Relaxed structures from a DFT study of Et2S adsorbed on bare Cu(111)

They can include metastable forms and reference structures, such as a clean host or a free molecule. Learned potentials proposed many of the starting structures, and made any amorphous part.

The free adsorbate (C4H10S), relaxed in r2SCAN+rVV10:
15
C4H10S
C 1.772 -0.456 0.652
C 0.952 -1.05 -0.479
S 0.242 0.168 -1.62
C -0.805 1.153 -0.513
C -1.898 0.368 0.191
H 2.227 -1.25 1.249
H 1.154 0.143 1.322
H 2.566 0.184 0.264
H 1.577 -1.67 -1.125
H 0.158 -1.694 -0.096
H -1.236 1.907 -1.174
H -0.175 1.684 0.204
H -1.48 -0.37 0.877
H -2.529 1.04 0.777
H -2.525 -0.157 -0.529

A slab (C4Cu64H10S), relaxed in r2SCAN+rVV10 with the first 32 atoms held:
79
Lattice="10.07 0 0 -5.035 8.7209 0 0 0 27" pbc="T T F"
Cu 0 1.454 5
Cu 2.518 1.454 5
Cu 5.035 1.454 5
Cu 7.553 1.454 5
Cu -1.259 3.634 5
Cu 1.259 3.634 5
Cu 3.776 3.634 5
Cu 6.294 3.634 5
Cu -2.518 5.814 5
Cu 0 5.814 5
Cu 2.518 5.814 5
Cu 5.035 5.814 5
Cu -3.776 7.994 5
Cu -1.259 7.994 5
Cu 1.259 7.994 5
Cu 3.776 7.994 5
Cu 1.259 0.727 7.056
Cu 3.776 0.727 7.056
Cu 6.294 0.727 7.056
Cu 8.811 0.727 7.056
Cu 0 2.907 7.056
Cu 2.518 2.907 7.056
Cu 5.035 2.907 7.056
Cu 7.553 2.907 7.056
Cu -1.259 5.087 7.056
Cu 1.259 5.087 7.056
Cu 3.776 5.087 7.056
Cu 6.294 5.087 7.056
Cu -2.518 7.267 7.056
Cu 0 7.267 7.056
Cu 2.518 7.267 7.056
Cu 5.035 7.267 7.056
Cu 2.479 0.018 9.09
Cu 4.995 0.018 9.097
Cu 7.518 0.018 9.094
Cu 10.036 0.018 9.089
Cu 1.22 2.217 9.122
Cu 3.74 2.197 9.097
Cu 6.255 2.199 9.101
Cu 8.776 2.193 9.086
Cu -0.029 4.384 9.121
Cu 2.469 4.373 9.108
Cu 4.998 4.383 9.092
Cu 7.512 4.384 9.083
Cu -1.282 6.551 9.124
Cu 1.207 6.554 9.11
Cu 3.746 6.565 9.079
Cu 6.258 6.565 9.09
Cu -0.06 1.46 11.117
Cu 2.48 1.462 11.131
Cu 4.988 1.477 11.139
Cu 7.496 1.47 11.135
Cu -1.357 3.629 11.073
Cu 3.748 3.653 11.119
Cu 6.235 3.658 11.135
Cu -2.59 5.837 11.12
Cu 4.991 5.84 11.129
Cu 2.511 5.865 11.072
Cu -3.826 8.019 11.131
Cu -1.316 8.035 11.133
Cu 1.214 8.036 11.12
Cu 3.733 8.023 11.131
Cu 1.23 3.618 11.213
Cu -0.071 5.875 11.217
S 0.585 4.74 13.098
H -1.522 3.872 13.682
H 2.708 5.58 13.669
H 0.016 1.919 13.9
H 1.185 7.539 13.94
C -0.596 3.953 14.259
C 1.788 5.496 14.256
C -0.118 2.601 14.744
C 1.327 6.843 14.77
H 1.957 4.765 15.05
H -0.76 4.669 15.068
H 0.83 2.67 15.281
H 0.387 6.77 15.32
H -0.861 2.168 15.418
H 2.082 7.26 15.44

A slab (C4Cu64H10S), relaxed in r2SCAN+rVV10 with the first 32 atoms held:
79
Lattice="10.07 0 0 -5.035 8.7209 0 0 0 27" pbc="T T F"
Cu 0 1.454 5
Cu 2.518 1.454 5
Cu 5.035 1.454 5
Cu 7.553 1.454 5
Cu -1.259 3.634 5
Cu 1.259 3.634 5
Cu 3.776 3.634 5
Cu 6.294 3.634 5
Cu -2.518 5.814 5
Cu 0 5.814 5
Cu 2.518 5.814 5
Cu 5.035 5.814 5
Cu -3.776 7.994 5
Cu -1.259 7.994 5
Cu 1.259 7.994 5
Cu 3.776 7.994 5
Cu 1.259 0.727 7.056
Cu 3.776 0.727 7.056
Cu 6.294 0.727 7.056
Cu 8.811 0.727 7.056
Cu 0 2.907 7.056
Cu 2.518 2.907 7.056
Cu 5.035 2.907 7.056
Cu 7.553 2.907 7.056
Cu -1.259 5.087 7.056
Cu 1.259 5.087 7.056
Cu 3.776 5.087 7.056
Cu 6.294 5.087 7.056
Cu -2.518 7.267 7.056
Cu 0 7.267 7.056
Cu 2.518 7.267 7.056
Cu 5.035 7.267 7.056
Cu 2.478 0.02 9.09
Cu 4.997 0.021 9.092
Cu 7.52 0.022 9.09
Cu 10.032 0.022 9.093
Cu 1.22 2.201 9.09
Cu 3.739 2.201 9.096
Cu 6.258 2.203 9.098
Cu 8.775 2.198 9.09
Cu -0.037 4.399 9.121
Cu 2.48 4.383 9.097
Cu 4.998 4.383 9.097
Cu 7.516 4.383 9.092
Cu -1.279 6.552 9.123
Cu 1.208 6.555 9.122
Cu 3.739 6.564 9.093
Cu 6.257 6.565 9.09
Cu -0.048 1.478 11.129
Cu 2.47 1.482 11.128
Cu 4.989 1.487 11.13
Cu 7.506 1.481 11.135
Cu -1.321 3.642 11.101
Cu 1.223 3.637 11.111
Cu 3.737 3.657 11.128
Cu 6.243 3.659 11.133
Cu -2.588 5.838 11.112
Cu 2.498 5.844 11.115
Cu 4.99 5.842 11.134
Cu -3.828 8.022 11.123
Cu -1.314 8.041 11.109
Cu 1.222 8.046 11.104
Cu 3.731 8.024 11.131
Cu -0.054 5.847 11.264
S 0.331 5.621 13.507
H -1.537 7.995 13.455
H -1.056 3.759 13.728
H 0.973 7.841 13.828
H -1.976 5.22 14.058
C -1.041 4.703 14.283
C 0.262 7.224 14.386
C -1.099 7.879 14.454
H 4.03 0.158 14.884
H -1.802 7.311 15.065
H 0.681 7.05 15.38
C -0.832 4.474 15.766
H 0.111 3.96 15.954
H -1.644 3.856 16.157
H -0.831 5.41 16.326

A slab (C4Cu64H10S), relaxed in r2SCAN+rVV10 with the first 32 atoms held:
79
Lattice="10.07 0 0 -5.035 8.7209 0 0 0 27" pbc="T T F"
Cu 0 1.454 5
Cu 2.518 1.454 5
Cu 5.035 1.454 5
Cu 7.553 1.454 5
Cu -1.259 3.634 5
Cu 1.259 3.634 5
Cu 3.776 3.634 5
Cu 6.294 3.634 5
Cu -2.518 5.814 5
Cu 0 5.814 5
Cu 2.518 5.814 5
Cu 5.035 5.814 5
Cu -3.776 7.994 5
Cu -1.259 7.994 5
Cu 1.259 7.994 5
Cu 3.776 7.994 5
Cu 1.259 0.727 7.056
Cu 3.776 0.727 7.056
Cu 6.294 0.727 7.056
Cu 8.811 0.727 7.056
Cu 0 2.907 7.056
Cu 2.518 2.907 7.056
Cu 5.035 2.907 7.056
Cu 7.553 2.907 7.056
Cu -1.259 5.087 7.056
Cu 1.259 5.087 7.056
Cu 3.776 5.087 7.056
Cu 6.294 5.087 7.056
Cu -2.518 7.267 7.056
Cu 0 7.267 7.056
Cu 2.518 7.267 7.056
Cu 5.035 7.267 7.056
Cu 2.482 0.022 9.097
Cu 5 0.02 9.095
Cu 7.514 0.035 9.123
Cu 10.034 0.02 9.09
Cu 1.223 2.203 9.089
Cu 3.738 2.204 9.087
Cu 6.274 2.193 9.123
Cu 8.758 2.193 9.124
Cu -0.035 4.381 9.094
Cu 2.48 4.381 9.091
Cu 4.996 4.38 9.09
Cu 7.516 4.382 9.095
Cu -1.297 6.562 9.1
Cu 1.225 6.562 9.096
Cu 3.739 6.56 9.092
Cu 6.256 6.561 9.097
Cu -0.02 1.475 11.104
Cu 2.47 1.482 11.133
Cu 4.96 1.478 11.101
Cu -1.299 3.681 11.113
Cu 1.217 3.66 11.124
Cu 3.727 3.663 11.124
Cu 6.239 3.685 11.112
Cu -2.565 5.846 11.134
Cu -0.046 5.841 11.132
Cu 2.473 5.836 11.125
Cu 4.99 5.839 11.134
Cu -3.816 8.018 11.133
Cu -1.311 8.02 11.137
Cu 1.195 8.003 11.117
Cu 3.753 8 11.108
Cu 7.51 1.493 11.266
S 7.394 1.054 13.507
H -1.026 3.593 13.475
H 5.175 1.746 13.718
H -0.371 1.172 13.848
H 6.248 3.099 14.044
C 6.07 2.046 14.274
C 8.879 1.642 14.4
C -1.018 3.142 14.475
H -0.052 3.377 14.928
H -1.797 3.621 15.069
H 8.843 1.187 15.392
C 5.918 1.78 15.758
H 5.741 0.721 15.949
H 5.067 2.346 16.143
H 6.801 2.089 16.319

A slab (C4Cu64H10S), relaxed in rev-vdW-DF2 with the first 32 atoms held:
79
Lattice="10.204 0 0 -5.102 8.8369 0 0 0 27.3591" pbc="T T F"
Cu 0 1.473 5.066
Cu 2.551 1.473 5.066
Cu 5.102 1.473 5.066
Cu 7.653 1.473 5.066
Cu -1.276 3.682 5.066
Cu 1.276 3.682 5.066
Cu 3.826 3.682 5.066
Cu 6.378 3.682 5.066
Cu -2.551 5.891 5.066
Cu 0 5.891 5.066
Cu 2.551 5.891 5.066
Cu 5.102 5.891 5.066
Cu -3.826 8.1 5.066
Cu -1.276 8.1 5.066
Cu 1.276 8.1 5.066
Cu 3.826 8.1 5.066
Cu 1.276 0.737 7.15
Cu 3.826 0.737 7.15
Cu 6.378 0.737 7.15
Cu 8.928 0.737 7.15
Cu 0 2.946 7.15
Cu 2.551 2.946 7.15
Cu 5.102 2.946 7.15
Cu 7.653 2.946 7.15
Cu -1.276 5.155 7.15
Cu 1.276 5.155 7.15
Cu 3.826 5.155 7.15
Cu 6.378 5.155 7.15
Cu -2.551 7.364 7.15
Cu 0 7.364 7.15
Cu 2.552 7.364 7.15
Cu 5.102 7.364 7.15
Cu 2.515 0.017 9.209
Cu 5.065 0.018 9.215
Cu 7.621 0.017 9.212
Cu 10.173 0.017 9.208
Cu 1.239 2.246 9.242
Cu 3.792 2.224 9.216
Cu 6.341 2.227 9.219
Cu 8.896 2.219 9.202
Cu -0.026 4.442 9.242
Cu 2.504 4.429 9.226
Cu 5.067 4.439 9.21
Cu 7.613 4.441 9.2
Cu -1.296 6.636 9.243
Cu 1.226 6.64 9.227
Cu 3.801 6.652 9.194
Cu 6.345 6.651 9.209
Cu -1.371 3.673 11.212
Cu 2.552 5.941 11.211
Cu -0.056 1.478 11.265
Cu 2.518 1.479 11.281
Cu 5.059 1.494 11.288
Cu 7.6 1.487 11.283
Cu 3.802 3.7 11.268
Cu 6.323 3.704 11.284
Cu -2.617 5.911 11.269
Cu 5.064 5.916 11.278
Cu -3.871 8.123 11.281
Cu -1.329 8.139 11.282
Cu 1.236 8.139 11.266
Cu 3.789 8.127 11.279
Cu 1.251 3.663 11.36
Cu -0.066 5.953 11.362
S 0.6 4.808 13.284
H 2.734 5.658 13.847
H -1.524 3.945 13.858
H 0.023 1.989 14.148
H 1.196 7.619 14.151
C 1.815 5.565 14.448
C -0.601 4.04 14.454
C -0.129 2.696 14.979
C 1.352 6.91 14.979
H -0.783 4.779 15.249
H 1.997 4.823 15.24
H 0.814 2.779 15.538
H 0.413 6.83 15.546
H 2.119 7.329 15.649
H -0.889 2.273 15.654

A slab (C4Cu64H10S), relaxed in vdW-DF2 with the first 32 atoms held:
79
Lattice="10.6168 0 0 -5.3084 9.1944 0 0 0 28.4661" pbc="T T F"
Cu 0 1.533 5.271
Cu 2.655 1.533 5.271
Cu 5.308 1.533 5.271
Cu 7.963 1.533 5.271
Cu -1.327 3.831 5.271
Cu 1.327 3.831 5.271
Cu 3.981 3.831 5.271
Cu 6.636 3.831 5.271
Cu -2.655 6.13 5.271
Cu 0 6.13 5.271
Cu 2.655 6.13 5.271
Cu 5.308 6.13 5.271
Cu -3.981 8.428 5.271
Cu -1.327 8.428 5.271
Cu 1.327 8.428 5.271
Cu 3.981 8.428 5.271
Cu 1.327 0.766 7.439
Cu 3.981 0.766 7.439
Cu 6.636 0.766 7.439
Cu 9.289 0.766 7.439
Cu 0 3.065 7.439
Cu 2.655 3.065 7.439
Cu 5.308 3.065 7.439
Cu 7.963 3.065 7.439
Cu -1.327 5.363 7.439
Cu 1.327 5.363 7.439
Cu 3.981 5.363 7.439
Cu 6.636 5.363 7.439
Cu -2.655 7.662 7.439
Cu 0 7.662 7.439
Cu 2.655 7.662 7.439
Cu 5.308 7.662 7.439
Cu 2.628 0.011 9.575
Cu 5.283 0.013 9.585
Cu 7.937 0.014 9.586
Cu 10.595 0.01 9.577
Cu 1.303 2.339 9.624
Cu 3.958 2.311 9.575
Cu 6.61 2.314 9.585
Cu 9.265 2.313 9.579
Cu -0.004 4.6 9.625
Cu 2.608 4.601 9.624
Cu 5.288 4.615 9.573
Cu 7.937 4.615 9.575
Cu -1.356 6.909 9.577
Cu 1.303 6.908 9.583
Cu 3.961 6.908 9.577
Cu 6.611 6.91 9.585
Cu -0.039 1.526 11.706
Cu 2.647 1.52 11.71
Cu 5.289 1.543 11.743
Cu 7.93 1.545 11.74
Cu -1.382 3.843 11.711
Cu 3.99 3.841 11.699
Cu 6.612 3.846 11.747
Cu -2.682 6.144 11.743
Cu 5.288 6.143 11.744
Cu -0.041 6.173 11.712
Cu 2.645 6.171 11.711
Cu -4.004 8.438 11.74
Cu -1.354 8.442 11.747
Cu 1.301 8.449 11.744
Cu 3.958 8.442 11.739
Cu 1.3 3.826 11.934
H -0.178 1.534 14.317
S 1.391 4.197 14.423
H 3.665 3.563 14.561
H -0.933 3.922 14.774
H 2.654 2.164 14.901
C 2.805 3.218 15.138
C -0.195 1.949 15.327
C -0.091 3.476 15.308
H 9.474 1.658 15.79
H 0.612 1.489 15.901
H -0.078 3.888 16.319
C 3.015 3.454 16.638
H 3.174 4.512 16.85
H 3.896 2.899 16.973
H 2.163 3.109 17.227

The free adsorbate (C4H10S), relaxed in rev-vdW-DF2:
15
C4H10S
C 1.848 -0.45 0.638
C 0.964 -1.049 -0.448
S 0.238 0.166 -1.599
C -0.825 1.146 -0.488
C -1.966 0.368 0.155
H 2.301 -1.248 1.247
H 1.273 0.195 1.318
H 2.655 0.153 0.199
H 1.549 -1.708 -1.107
H 0.162 -1.666 -0.015
H -1.215 1.94 -1.142
H -0.201 1.641 0.272
H -1.592 -0.416 0.829
H -2.599 1.041 0.753
H -2.593 -0.112 -0.609

The free adsorbate (C4H10S), relaxed in vdW-DF2:
15
C4H10S
C 1.883 -0.458 0.643
C 0.983 -1.063 -0.444
S 0.241 0.167 -1.615
C -0.845 1.16 -0.487
C -2.001 0.376 0.151
H 2.329 -1.253 1.247
H 1.318 0.189 1.318
H 2.686 0.133 0.2
H 1.559 -1.719 -1.099
H 0.185 -1.665 -0.005
H -1.228 1.95 -1.135
H -0.225 1.638 0.275
H -1.635 -0.409 0.817
H -2.626 1.047 0.747
H -2.623 -0.091 -0.613
